Relaxed structures: amorphous Ge31Te56.6Se12.4

A learned potential made each cell by melting and quenching, and set its density. DFT then relaxed only the atoms.

A cell of the glass (Ge25Se10Te46), relaxed in r2SCAN-D3:
81
Lattice="14.0401 0 0 0 14.0401 0 0 0 14.0401" pbc="T T T"
Se 9.941 13.189 0.218
Te 7.508 7.34 0.351
Te 1.307 4.814 0.508
Ge 7.866 11.849 0.515
Ge 12.864 3.915 0.585
Te 4.84 9.513 0.763
Te 13.47 11.52 1.474
Te 4.267 1.269 1.666
Te 12.614 1.72 2.011
Ge 11.007 12.121 2.016
Te 11.408 5.567 2.106
Te 9.642 9.895 2.329
Te 1.608 8.255 2.5
Te 13.014 8.938 2.45
Se 7.668 3.674 2.748
Ge 1.664 3.059 2.94
Se 3.402 12.087 3.278
Ge 5.578 2.678 3.376
Se 7.319 13.047 3.453
Ge 12.063 3.625 3.744
Te 3.796 4.513 4.135
Se 11.213 13.13 4.142
Te 6.277 9.009 4.177
Ge 8.088 10.966 4.221
Ge 9.158 0.451 4.44
Te 9.213 6.891 4.605
Ge 4.279 10.457 4.815
Te 0.193 4.363 4.877
Ge 8.445 4.397 4.901
Ge 2.204 9.093 4.888
Te 1.052 0.994 5.185
Ge 2.345 12.768 5.321
Te 5.969 1.42 5.612
Se 0.614 10.867 5.562
Te 10.587 3.211 5.85
Ge 4.2 3.155 6.424
Te 1.65 7.194 6.558
Te 8.44 11.128 6.821
Te 4.33 12.053 6.873
Ge 7.36 4.796 7.146
Te 9.301 13.749 7.212
Te 8.253 7.248 7.266
Te 2.075 2.145 7.595
Se 5.097 4.852 7.848
Ge 0.67 10.476 8.037
Ge 12.169 13.254 7.962
Te 12.31 9.504 8.353
Te 2.595 8.784 8.588
Se 1.068 12.763 8.655
Te 12.77 1.752 8.862
Te 8.654 3.368 9.035
Te 5.469 0.69 9.085
Te 0.023 5.41 9.202
Se 10.747 6.51 9.677
Te 8.343 11.619 10.183
Te 2.49 5.736 10.316
Te 6.667 6.911 10.351
Te 3.024 2.997 10.459
Ge 6.479 2.747 10.597
Ge 8.831 5.525 10.711
Ge 6.102 12.852 10.694
Te 11.6 12.907 10.67
Ge 12.102 10.27 10.89
Te 4.051 11.23 10.949
Ge 0.196 12.616 10.914
Ge 0.3 2.392 11.063
Ge 12.441 5.765 11.195
Se 0.343 10.349 11.614
Te 8.427 1.405 11.941
Te 11.7 3.416 12.281
Te 7.831 10.015 12.361
Te 1.229 0.261 12.546
Te 10.768 8.868 12.66
Ge 5.683 6.373 12.821
Te 13.135 7.345 13.134
Te 3.503 7.783 13.118
Te 6.404 13.934 13.072
Te 9.187 5.159 13.314
Ge 3.042 2.764 13.606
Te 3.631 11.785 13.594
Te 5.425 3.981 13.816

A cell of the glass (Ge25Se10Te45), relaxed in r2SCAN-D3:
80
Lattice="13.975 0 0 0 13.975 0 0 0 13.975" pbc="T T T"
Te 12.883 13.301 0.037
Te 10.593 10.732 0.064
Ge 2.511 1.447 0.177
Te 11.356 3.361 0.325
Se 3.881 3.592 0.316
Ge 5.25 13.555 0.377
Te 4.824 7.165 1.063
Te 3.343 11.858 1.082
Ge 7.897 2.212 1.243
Te 0.855 8.713 1.224
Ge 11.717 1.11 1.596
Te 9.31 4.391 1.894
Te 0.491 4.669 1.856
Te 9.346 0.254 2.22
Ge 12.948 6.956 2.167
Te 5.687 1.243 2.366
Ge 8.122 8.539 2.366
Se 6.563 10.277 2.54
Te 6.687 6.372 2.909
Te 1.632 1.268 3.415
Ge 2.544 12.788 3.373
Te 12.505 12.114 3.458
Te 2.548 5.202 3.614
Ge 13.041 0.712 3.672
Ge 1.131 9.039 3.904
Se 9.751 9.153 3.943
Ge 8.242 11.114 4.169
Te 3.625 8.428 4.373
Ge 0.797 11.409 4.426
Se 13.485 7.537 4.698
Se 4.367 12.866 4.913
Te 12.599 4.316 5.205
Te 7.508 0.473 5.821
Ge 4.247 10.644 5.757
Te 12.192 1.701 5.936
Ge 1.066 5.332 5.911
Te 9.046 6.348 5.955
Te 5.285 5.298 6.506
Te 6.77 10.178 6.484
Te 10.395 11.789 6.777
Te 0.664 12.162 6.87
Te 1.89 2.64 7.026
Ge 7.645 4.67 7.415
Ge 7.918 12.395 7.419
Te 11.112 6.824 7.686
Ge 2.635 10.65 7.662
Ge 7.475 2.167 7.769
Ge 4.054 3.722 8.149
Te 1.695 8.242 8.106
Se 5.389 1.919 8.95
Te 0.217 3.682 8.973
Te 11.352 10.773 9.14
Te 10.426 3.943 9.34
Se 5.722 8.491 9.269
Te 9.274 1.385 9.474
Te 9.844 8.528 9.473
Te 3.343 11.913 9.778
Te 8.081 5.354 9.898
Te 7.546 12.479 9.99
Te 3.034 5.167 10.122
Te 13.844 13.799 10.066
Ge 5.599 10.683 10.308
Ge 1.608 1.879 10.569
Ge 1.195 8.391 10.661
Te 13.555 6.331 10.825
Ge 4.72 7.059 10.93
Se 0.012 10.302 11.535
Te 11.776 0.408 11.701
Te 4.187 0.501 12.107
Ge 5.187 3.224 12.109
Se 3.095 8.34 12.156
Te 7.745 2.183 12.683
Se 0.708 2.646 12.761
Te 6.272 6.106 12.854
Te 5.787 10.264 12.872
Te 11.989 6.911 13.054
Ge 1.91 4.866 13.315
Ge 12.794 9.398 13.41
Te 7.455 12.385 13.422
Te 9.118 8.357 13.929

A cell of the glass (Ge25Se10Te46), relaxed in r2SCAN-D3:
81
Lattice="14.0401 0 0 0 14.0401 0 0 0 14.0401" pbc="T T T"
Te 8.561 9.174 0.016
Te 11.533 10.335 0.283
Te 9.657 3.433 0.405
Te 11.673 0.374 0.491
Te 1.493 1.168 0.511
Te 5.625 1.534 0.809
Te 0.218 10.935 0.939
Ge 5.874 7.578 1.122
Ge 7.569 4.548 1.502
Te 3.93 11.864 1.614
Te 8.158 12.667 1.671
Te 3.464 6.393 1.784
Ge 3.564 0.43 1.965
Te 11.489 6.823 2.043
Ge 9.262 8.106 2.241
Ge 10.845 12.088 2.156
Te 13.085 3.549 2.514
Se 7.485 6.526 2.988
Ge 0.408 1.106 3.117
Te 6.403 2.843 3.093
Te 10.122 0.976 3.839
Ge 7.728 11.306 3.833
Se 6.098 9.544 3.906
Ge 4.092 10.834 3.996
Te 2.842 1.644 4.108
Se 0.167 5.261 4.064
Te 9.862 9.832 4.149
Te 13.595 12.203 4.216
Se 2.277 9.089 4.266
Ge 12.129 6.376 4.515
Ge 11.792 2.732 4.684
Te 3.794 5.463 5.105
Ge 1.303 10.89 5.739
Te 10.557 4.683 5.77
Te 7.108 12.864 5.854
Te 12.775 8.382 6.014
Te 3.466 12.338 6.03
Se 13.615 1.977 6.064
Ge 9.261 0.267 6.168
Ge 2.932 7.638 6.228
Ge 13.114 13.677 6.356
Se 8.306 2.197 7.221
Ge 4.629 4.646 7.477
Te 7.124 5.427 7.478
Te 0.675 7.001 7.48
Te 4.557 9.162 7.646
Te 8.2 9.613 7.628
Se 4.602 2.312 7.77
Te 10.977 13.2 7.774
Te 0.982 13.176 8.125
Te 0.519 10.364 8.186
Ge 6.594 7.748 8.479
Ge 2.404 1.839 8.791
Te 10.549 6.608 8.892
Se 3.355 5.852 9.097
Te 10.251 9.286 9.405
Ge 8.212 1.482 9.509
Te 7.773 12.955 9.479
Te 13.625 4.523 10.023
Te 3.939 12.045 9.98
Ge 2.133 3.993 10.128
Te 10.52 2.17 10.675
Te 3.237 0.507 11.043
Te 6.588 2.845 10.998
Ge 9.108 6.18 11.049
Te 6.867 7.59 11.069
Se 11.697 12.362 11.057
Te 0.022 13.401 11.31
Te 14.037 8.761 11.464
Te 2.664 8.263 11.838
Ge 13.084 6.344 11.853
Ge 8.766 3.877 11.994
Te 5.128 11.086 12.193
Ge 10.249 13.879 12.25
Te 7.641 12.658 12.286
Te 3.255 3.919 12.449
Te 10.711 7.364 12.747
Te 6.405 5.436 13.441
Ge 2.396 6.181 13.468
Se 0.105 5.821 13.94
Ge 13.935 13.234 13.89

A cell of the glass (Ge25Se10Te45), relaxed in r2SCAN-D3:
80
Lattice="13.975 0 0 0 13.975 0 0 0 13.975" pbc="T T T"
Te 10.917 6.778 0.02
Se 2.679 7.459 0.277
Ge 5.849 9.565 0.285
Se 7.668 11.117 0.523
Te 12.76 2.055 0.604
Te 5.558 2.513 0.999
Ge 8.165 2.542 0.972
Se 8.843 0.316 1.653
Te 2.197 4.071 2.01
Te 0.544 12.036 2.249
Ge 3.614 7.683 2.428
Se 4.713 9.808 2.376
Ge 0.461 2.241 2.504
Te 2.159 0.237 2.575
Te 9.555 4.029 2.608
Te 13.816 6.165 2.602
Ge 11.113 1.634 2.773
Ge 8.348 10.747 2.78
Te 8.369 8.148 2.934
Te 12.507 8.675 2.885
Te 10.834 11.699 2.921
Te 5.272 5.774 3.015
Ge 7.929 0.254 3.937
Ge 1.745 7.245 4.072
Se 6.887 12.105 4.139
Ge 3.591 4.076 4.361
Te 6.18 1.981 4.698
Ge 11.807 4.827 4.739
Te 10.486 8.022 4.657
Te 13.211 2.48 4.832
Ge 0.769 11.606 4.817
Ge 7.491 4.371 5.17
Ge 10.802 12.428 5.441
Se 9.72 0.595 5.506
Te 3.191 12.259 5.452
Te 0.298 9.07 5.572
Se 2.308 5.709 5.726
Se 4.782 8.651 5.771
Te 13.163 12.864 6.443
Se 7.94 7.504 6.572
Te 9.328 10.76 6.804
Te 9.751 3.878 6.874
Te 13.288 5.929 6.897
Ge 3.681 10.306 7.098
Te 5.544 4.526 7.151
Ge 5.728 7.079 7.321
Ge 9.179 6.127 8.044
Te 2.101 3.269 8.221
Te 11.398 7.519 8.165
Te 1.574 9.311 8.156
Te 5.218 11.713 8.619
Ge 13.842 4.366 9.036
Te 11.975 2.487 9.128
Ge 9.669 11.75 9.143
Te 9.333 0.368 9.172
Ge 5.854 7.546 9.731
Se 11.882 11.026 9.668
Te 13.918 0.671 10.097
Ge 3.359 4.032 10.348
Te 8.087 6.297 10.45
Ge 5.949 9.958 10.357
Te 5.751 3.104 10.484
Te 3.582 6.671 10.791
Te 0.11 6.293 10.865
Te 8.454 10.318 10.95
Te 11.265 6.518 11.231
Ge 12.56 12.722 11.171
Ge 8.948 0.446 11.761
Te 6.595 13.381 12.106
Te 4.311 10.44 12.338
Te 2.81 0.855 12.396
Te 1.845 3.429 12.381
Ge 5.295 1.604 12.553
Te 9.207 2.914 12.563
Te 0.537 11.793 12.634
Te 10.809 13.073 13.041
Te 13.598 9.264 13.299
Ge 4.378 5.793 13.503
Te 6.735 7.235 13.636
Te 10.839 9.547 13.63

A cell of the glass (Ge25Se10Te46), relaxed in r2SCAN-D3:
81
Lattice="14.0401 0 0 0 14.0401 0 0 0 14.0401" pbc="T T T"
Te 0.438 11.339 0.034
Se 3.705 13.255 0.124
Te 3.84 5.467 0.513
Te 11.552 13.834 0.522
Ge 9.394 7.125 0.582
Te 2.654 2.967 0.653
Te 11.531 8.683 0.8
Ge 0.027 0.706 0.976
Te 6.527 4.875 1.233
Te 7.322 0.506 1.327
Ge 9.443 10.218 1.29
Te 9.817 4.794 1.593
Se 7.807 8.527 1.683
Te 0.498 6.511 2.027
Se 12.96 2.679 2.1
Ge 0.847 3.936 2.357
Te 5.708 11.023 2.717
Ge 11.359 12.984 2.923
Te 2.981 11.153 3.072
Se 9.447 11.5 3.243
Te 4.574 6.936 3.401
Ge 6.052 13.53 3.363
Te 3.969 1.032 3.563
Te 13.451 11.588 3.747
Ge 2.108 6.402 4.08
Ge 9.52 5.765 4.174
Te 10.924 0.896 4.58
Se 1.797 4.077 4.565
Te 11.779 4.67 5.01
Te 7.469 4.314 5.236
Te 7.152 13.743 5.728
Ge 3.073 0.149 5.842
Te 9.143 8.192 5.802
Te 3.28 11.525 5.833
Te 0.579 1 5.949
Te 5.052 8.107 5.933
Ge 13.374 12.748 6.139
Te 1.785 7.884 6.242
Te 12.883 8.204 6.162
Ge 7.192 6.573 6.448
Te 10.837 13.145 6.664
Ge 11.577 6.041 7.249
Ge 5.748 12.007 7.295
Te 4.045 4.596 7.549
Te 7.475 9.971 7.741
Te 4.376 0.805 8.095
Te 13.632 4.192 8.139
Te 0.473 11.653 8.199
Te 10.016 3.433 8.441
Ge 12.794 9.716 8.371
Te 7.503 2.228 8.645
Se 7.351 6.399 8.852
Ge 2.161 3.753 9.199
Ge 6.06 4.453 9.165
Te 10.524 10.686 9.313
Te 3.168 9.478 9.402
Te 2.354 1.238 9.959
Te 7.623 12.08 9.971
Ge 13.938 5.717 10.22
Ge 10.903 7.492 10.54
Te 13.713 8.332 10.475
Te 3.39 11.948 10.618
Ge 10.853 3.187 10.911
Ge 7.973 0.756 10.98
Te 12.088 0.895 11.024
Se 2.041 5.262 11.081
Te 4.984 8.349 11.094
Se 5.307 4.477 11.423
Te 12.972 11.432 11.704
Se 5.74 0.984 11.845
Te 12.013 5.326 12.025
Ge 10.944 9.751 12.072
Te 8.411 7.004 12.168
Ge 6.805 10.953 12.353
Te 0.21 1.859 12.47
Te 9.062 2.737 12.775
Ge 7.27 4.681 12.763
Ge 2.872 11.29 13.076
Se 9.263 11.368 13.149
Te 3.584 8.75 13.42
Ge 6.007 13.249 13.422

A cell of the glass (Ge25Se10Te46), relaxed in r2SCAN-D3:
81
Lattice="14.0401 0 0 0 14.0401 0 0 0 14.0401" pbc="T T T"
Ge 5.915 8.425 0.139
Se 3.53 8.133 0.327
Te 13.705 9.135 0.29
Te 10.891 2.59 0.585
Te 1.338 11.251 0.813
Te 6.535 10.827 0.867
Te 3.26 0.266 1.017
Ge 1.421 2.046 1.127
Te 2.655 4.349 1.295
Se 8.589 13.666 1.334
Te 7.048 6.512 1.482
Ge 8.823 1.962 2.088
Se 6.657 2.919 2.053
Se 13.498 5.387 2.075
Ge 3.007 9.705 2.106
Te 9.618 9.81 2.084
Te 12.503 12.954 2.155
Ge 11.569 6.713 2.287
Te 12.34 9.219 2.813
Ge 5.172 10.581 3.053
Se 0.382 1.909 3.204
Ge 12.414 3.392 3.163
Ge 10.129 13.269 3.194
Te 5.26 6.626 3.539
Se 5.588 12.803 3.787
Te 9.736 5.696 3.864
Te 1.755 8.532 4.149
Se 1.764 12.606 4.075
Te 9.261 11.15 4.421
Te 9.535 1.411 4.526
Te 6.067 8.89 4.839
Ge 3.75 13.13 5.242
Se 13.572 4.643 5.483
Ge 1.653 10.738 5.559
Te 3.633 1.613 5.78
Ge 11.347 5.471 5.896
Te 12.944 0.493 6.11
Te 6.965 3.798 6.182
Te 11.317 7.871 6.801
Te 13.482 10.831 6.901
Ge 12.893 2.906 7.053
Te 3.648 11.354 7.13
Ge 5.705 1.788 7.34
Se 10.67 3.733 7.365
Te 6.618 13.377 7.556
Se 1.22 7.431 7.907
Ge 13.819 13.13 8.131
Te 10.204 12.057 8.207
Te 7.651 5.41 8.316
Te 7.209 9.743 8.264
Ge 13.028 7.449 8.703
Te 0.32 3.144 9.131
Te 1.985 13.778 9.363
Ge 8.398 13.539 9.454
Te 4.995 2.682 9.664
Te 4.446 6.909 9.804
Te 9.534 1.794 9.946
Ge 13.091 5.278 9.875
Ge 9.355 10.006 9.944
Ge 7.451 3.444 10.067
Ge 2.022 7.652 10.141
Te 12.105 13.088 10.122
Ge 5.671 9.15 10.293
Te 12.584 9.104 10.621
Te 10.761 4.905 10.9
Te 1.399 10.039 10.958
Te 4.235 11.057 11.122
Te 8.276 11.973 11.557
Te 0.789 5.923 11.759
Te 0.595 13.654 11.817
Te 7.454 8.304 12.049
Te 7.633 4.633 12.382
Ge 3.651 0.978 12.515
Te 6.352 0.436 12.771
Te 0.09 2.179 12.859
Te 3.995 3.886 13.033
Ge 9.857 0.191 13.153
Ge 12.072 4.951 13.243
Te 11.76 12.341 13.615
Ge 6.328 2.813 13.714
Te 10.554 7.005 13.972
